Relaxed structures: P63/mcm Ti5Si3(10-10) on Fm-3m Cu(110)

1 cell of Ti5Si3(10-10) on 4 of Cu(110), with [0001] along [1-10]; the film is strained by −1.1% and −4.0% in the plane and +2.0% along its normal. The learned potential PET-MAD placed the film on the substrate, for up to three pairs of terminations. DFT then relaxed up to 6 Å on each side of the interface, with the rest of the substrate held and the rest of the film rigid, and the same atoms of each slab alone.

The interface (40 Cu, 12 Si and 20 Ti atoms), relaxed in r2SCAN+rVV10:
72
Lattice="5.0479 0 0 0 7.1388 0 0 0 38.4" pbc="T T F"
Cu 1.266 1.783 7.134
Cu 3.789 1.783 7.134
Cu 1.266 5.352 7.134
Cu 3.789 5.352 7.134
Cu 0.004 3.568 8.269
Cu 2.528 3.568 8.269
Cu 0.004 7.137 8.269
Cu 2.528 7.137 8.269
Cu 1.267 1.785 9.566
Cu 3.791 1.785 9.566
Cu 1.267 5.354 9.566
Cu 3.791 5.354 9.566
Cu 0.001 0 10.801
Cu 2.525 0 10.801
Cu 0.001 3.569 10.801
Cu 2.525 3.569 10.801
Cu 1.262 1.785 12.04
Cu 3.786 1.785 12.04
Cu 1.262 5.354 12.04
Cu 3.786 5.354 12.04
Cu 0.001 3.574 13.278
Cu 2.525 3.58 13.322
Cu 0.001 7.128 13.322
Cu 2.525 7.135 13.278
Cu 1.264 1.785 14.562
Cu 3.788 1.785 14.562
Cu 1.265 5.354 14.592
Cu 3.789 5.354 14.592
Cu 0.004 3.623 15.749
Cu 2.528 7.085 15.749
Cu 2.527 3.632 15.898
Cu 0.004 7.076 15.898
Cu 1.268 1.783 16.97
Cu 3.792 1.786 16.969
Cu 1.269 5.354 17.293
Cu 3.792 5.353 17.293
Cu 2.532 0.261 18.108
Cu 0.008 3.308 18.107
Cu 2.531 3.576 18.541
Cu 0.007 7.132 18.541
Ti 0.008 4.523 20.043
Ti 2.532 6.184 20.043
Ti 1.271 1.783 20.175
Ti 3.795 1.785 20.176
Si 2.531 3.894 20.914
Si 0.008 6.813 20.914
Si 2.534 0.439 22.162
Si 0.011 3.13 22.162
Ti 1.271 5.354 22.622
Ti 3.795 5.353 22.622
Ti 0.009 0.89 23.19
Ti 2.534 2.678 23.191
Ti 2.533 0.103 24.76
Ti 0.009 3.467 24.76
Si 2.533 4.613 24.779
Si 0.009 6.094 24.778
Ti 0.012 0.863 26.435
Ti 2.531 2.709 26.44
Ti 1.272 5.355 26.918
Ti 3.795 5.354 26.918
Si 2.536 0.398 27.354
Si 0.011 3.172 27.354
Si 2.531 3.982 28.727
Si 0.009 6.727 28.724
Ti 1.272 1.784 29.173
Ti 3.796 1.786 29.166
Ti 0.007 4.424 29.711
Ti 2.534 6.286 29.708
Ti 2.529 3.65 31.184
Ti 0.012 7.064 31.182
Si 2.54 1.059 31.35
Si 0.002 2.515 31.349

The strained slab of P63/mcm Ti5Si3(10-10) alone (12 Si and 20 Ti atoms), relaxed in r2SCAN+rVV10:
32
Lattice="5.0479 0 0 0 7.1388 0 0 0 25.6" pbc="T T F"
Ti 0.009 4.339 7.112
Ti 2.535 6.365 7.113
Ti 1.273 1.782 7.475
Ti 3.796 1.784 7.48
Si 2.532 3.977 7.913
Si 0.011 6.727 7.911
Si 2.535 0.426 9.349
Si 0.014 3.14 9.349
Ti 1.273 5.353 9.732
Ti 3.797 5.352 9.731
Ti 0.011 0.855 10.277
Ti 2.537 2.711 10.279
Ti 2.535 0.091 11.898
Ti 0.011 3.476 11.898
Si 2.536 4.617 11.903
Si 0.011 6.089 11.903
Ti 0.013 0.862 13.561
Ti 2.533 2.708 13.566
Ti 1.274 5.355 14.044
Ti 3.797 5.353 14.045
Si 2.538 0.397 14.481
Si 0.013 3.172 14.48
Si 2.533 3.982 15.854
Si 0.011 6.726 15.851
Ti 1.274 1.784 16.299
Ti 3.798 1.786 16.293
Ti 0.009 4.423 16.837
Ti 2.535 6.285 16.834
Ti 2.531 3.649 18.311
Ti 0.014 7.063 18.309
Si 2.542 1.058 18.476
Si 0.004 2.515 18.476

The interface (40 Cu, 12 Si and 20 Ti atoms), relaxed in r2SCAN+rVV10:
72
Lattice="5.0479 0 0 0 7.1388 0 0 0 38.4" pbc="T T F"
Cu 1.266 1.783 7.274
Cu 3.789 1.783 7.274
Cu 1.266 5.352 7.274
Cu 3.789 5.352 7.274
Cu 0.004 3.568 8.409
Cu 2.528 3.568 8.409
Cu 0.004 7.137 8.409
Cu 2.528 7.137 8.409
Cu 1.267 1.785 9.706
Cu 3.791 1.785 9.706
Cu 1.267 5.354 9.706
Cu 3.791 5.354 9.706
Cu 0.001 0 10.941
Cu 2.525 0 10.941
Cu 0.001 3.569 10.941
Cu 2.525 3.569 10.941
Cu 1.262 1.785 12.18
Cu 3.786 1.785 12.18
Cu 1.262 5.354 12.18
Cu 3.786 5.354 12.18
Cu 5.044 0 13.426
Cu 2.521 3.569 13.446
Cu 5.044 3.569 13.446
Cu 2.52 7.138 13.426
Cu 1.255 1.803 14.749
Cu 3.777 1.794 14.699
Cu 1.254 5.343 14.699
Cu 3.779 5.334 14.749
Cu 5.04 0.001 15.887
Cu 2.516 7.137 15.887
Cu 2.507 3.57 15.986
Cu 5.031 3.566 15.986
Cu 3.761 1.879 17.225
Cu 1.237 5.257 17.225
Cu 1.241 1.895 17.336
Cu 3.765 5.241 17.335
Cu 5.012 0 18.236
Cu 2.489 7.135 18.235
Cu 2.503 3.581 18.755
Cu 5.027 3.555 18.755
Si 1.222 0.966 19.873
Si 3.746 6.167 19.872
Ti 3.745 1.742 20.018
Ti 1.221 5.392 20.019
Ti 1.223 2.71 21.541
Ti 3.747 4.424 21.54
Ti 2.483 7.136 21.989
Ti 5.007 7.136 21.988
Si 3.746 2.16 22.517
Si 1.222 4.973 22.517
Si 1.22 1.382 23.844
Si 3.745 5.751 23.844
Ti 2.483 3.566 24.294
Ti 5.007 3.567 24.295
Ti 3.744 0.913 24.798
Ti 1.221 6.22 24.799
Ti 1.219 1.651 26.444
Si 3.745 2.835 26.443
Si 1.222 4.298 26.442
Ti 3.747 5.481 26.444
Ti 3.745 0.922 28.06
Ti 1.222 6.206 28.064
Ti 2.483 3.567 28.611
Ti 5.008 3.563 28.612
Si 1.224 1.362 28.987
Si 3.749 5.768 28.988
Si 3.742 2.183 30.461
Si 1.22 4.944 30.468
Ti 2.482 7.133 30.799
Ti 5.007 7.136 30.8
Ti 1.218 2.58 31.231
Ti 3.744 4.548 31.228

The strained slab of P63/mcm Ti5Si3(10-10) alone (12 Si and 20 Ti atoms), relaxed in r2SCAN+rVV10:
32
Lattice="5.0479 0 0 0 7.1388 0 0 0 25.6" pbc="T T F"
Si 1.302 0.723 7.093
Si 3.644 6.406 7.093
Ti 3.775 1.87 7.266
Ti 1.17 5.259 7.266
Ti 1.22 2.638 8.762
Ti 3.727 4.49 8.762
Ti 4.997 7.133 9.241
Ti 2.473 7.133 9.305
Si 3.747 2.189 9.741
Si 1.2 4.939 9.741
Si 1.195 1.378 11.107
Si 3.75 5.749 11.107
Ti 2.473 3.564 11.54
Ti 4.997 3.564 11.549
Ti 3.728 0.913 12.043
Ti 1.217 6.215 12.044
Ti 1.209 1.648 13.693
Si 3.735 2.832 13.693
Si 1.212 4.295 13.692
Ti 3.737 5.478 13.694
Ti 3.735 0.919 15.309
Ti 1.212 6.203 15.314
Ti 2.473 3.564 15.861
Ti 4.997 3.561 15.862
Si 1.214 1.359 16.237
Si 3.739 5.766 16.238
Si 3.732 2.18 17.71
Si 1.21 4.941 17.717
Ti 2.472 7.131 18.048
Ti 4.997 7.134 18.05
Ti 1.208 2.577 18.48
Ti 3.734 4.545 18.478

The interface (40 Cu, 12 Si and 20 Ti atoms), relaxed in r2SCAN+rVV10:
72
Lattice="5.0479 0 0 0 7.1388 0 0 0 38.4" pbc="T T F"
Cu 1.266 1.783 7.016
Cu 3.789 1.783 7.016
Cu 1.266 5.352 7.016
Cu 3.789 5.352 7.016
Cu 0.004 3.568 8.152
Cu 2.528 3.568 8.152
Cu 0.004 7.137 8.152
Cu 2.528 7.137 8.152
Cu 1.267 1.785 9.449
Cu 3.791 1.785 9.449
Cu 1.267 5.354 9.449
Cu 3.791 5.354 9.449
Cu 0.001 0 10.684
Cu 2.525 0 10.684
Cu 0.001 3.569 10.684
Cu 2.525 3.569 10.684
Cu 1.262 1.785 11.922
Cu 3.786 1.785 11.922
Cu 1.262 5.354 11.922
Cu 3.786 5.354 11.922
Cu 0 3.58 13.188
Cu 2.528 3.58 13.186
Cu 0.003 7.129 13.202
Cu 2.525 7.129 13.202
Cu 1.265 1.78 14.415
Cu 3.789 1.779 14.414
Cu 1.268 5.356 14.459
Cu 3.792 5.365 14.472
Cu 0.004 3.673 15.713
Cu 2.536 3.67 15.704
Cu 0.011 6.99 15.795
Cu 2.527 6.989 15.796
Cu 1.273 1.758 16.75
Cu 3.795 1.707 16.757
Cu 1.274 5.378 17.34
Cu 3.801 5.443 17.479
Cu 2.575 3.318 18.083
Cu 5.002 3.304 18.095
Cu 0.077 0.36 18.332
Cu 2.49 0.357 18.336
Si 1.289 2.215 19.701
Si 3.815 6.695 19.994
Ti 0.064 4.572 20.18
Ti 2.553 4.554 20.191
Ti 3.816 1.984 20.403
Ti 1.297 0.008 20.877
Ti 1.308 2.543 22.317
Si 3.835 3.691 22.309
Si 1.302 5.153 22.369
Ti 3.828 6.342 22.433
Ti 3.832 1.756 23.972
Ti 1.308 7.048 24.039
Ti 0.043 4.395 24.503
Ti 2.57 4.396 24.502
Si 1.306 2.216 24.935
Si 3.834 6.59 24.937
Si 3.831 3.02 26.339
Si 1.306 5.786 26.338
Ti 0.046 0.835 26.75
Ti 2.569 0.834 26.751
Ti 1.305 3.476 27.247
Ti 3.83 5.33 27.247
Si 3.833 0.095 28.919
Si 1.305 1.573 28.918
Ti 3.83 2.776 28.869
Ti 1.308 6.031 28.869
Ti 1.308 3.463 30.61
Ti 3.831 5.347 30.617
Ti 0.046 0.838 31.094
Ti 2.565 0.833 31.089
Si 3.826 3.003 31.465
Si 1.303 5.806 31.465

The strained slab of P63/mcm Ti5Si3(10-10) alone (12 Si and 20 Ti atoms), relaxed in r2SCAN+rVV10:
32
Lattice="5.0479 0 0 0 7.1388 0 0 0 25.6" pbc="T T F"
Si 1.318 2.243 6.954
Si 3.842 6.599 6.955
Ti 0.057 4.421 7.328
Ti 2.581 4.421 7.328
Ti 3.842 1.776 7.861
Ti 1.319 7.066 7.862
Ti 1.318 2.502 9.545
Si 3.842 3.678 9.495
Si 1.319 5.163 9.495
Ti 3.843 6.339 9.545
Ti 3.842 1.783 11.182
Ti 1.32 7.058 11.182
Ti 0.057 4.42 11.659
Ti 2.58 4.42 11.659
Si 1.317 2.233 12.1
Si 3.845 6.607 12.102
Si 3.842 3.038 13.504
Si 1.318 5.803 13.503
Ti 0.057 0.852 13.915
Ti 2.58 0.851 13.916
Ti 1.316 3.493 14.412
Ti 3.841 5.348 14.412
Ti 3.842 2.793 16.034
Ti 1.319 6.048 16.034
Si 3.844 0.112 16.084
Si 1.316 1.591 16.083
Ti 1.319 3.48 17.775
Ti 3.842 5.364 17.782
Ti 0.057 0.855 18.259
Ti 2.576 0.85 18.254
Si 3.837 3.02 18.63
Si 1.314 5.823 18.63
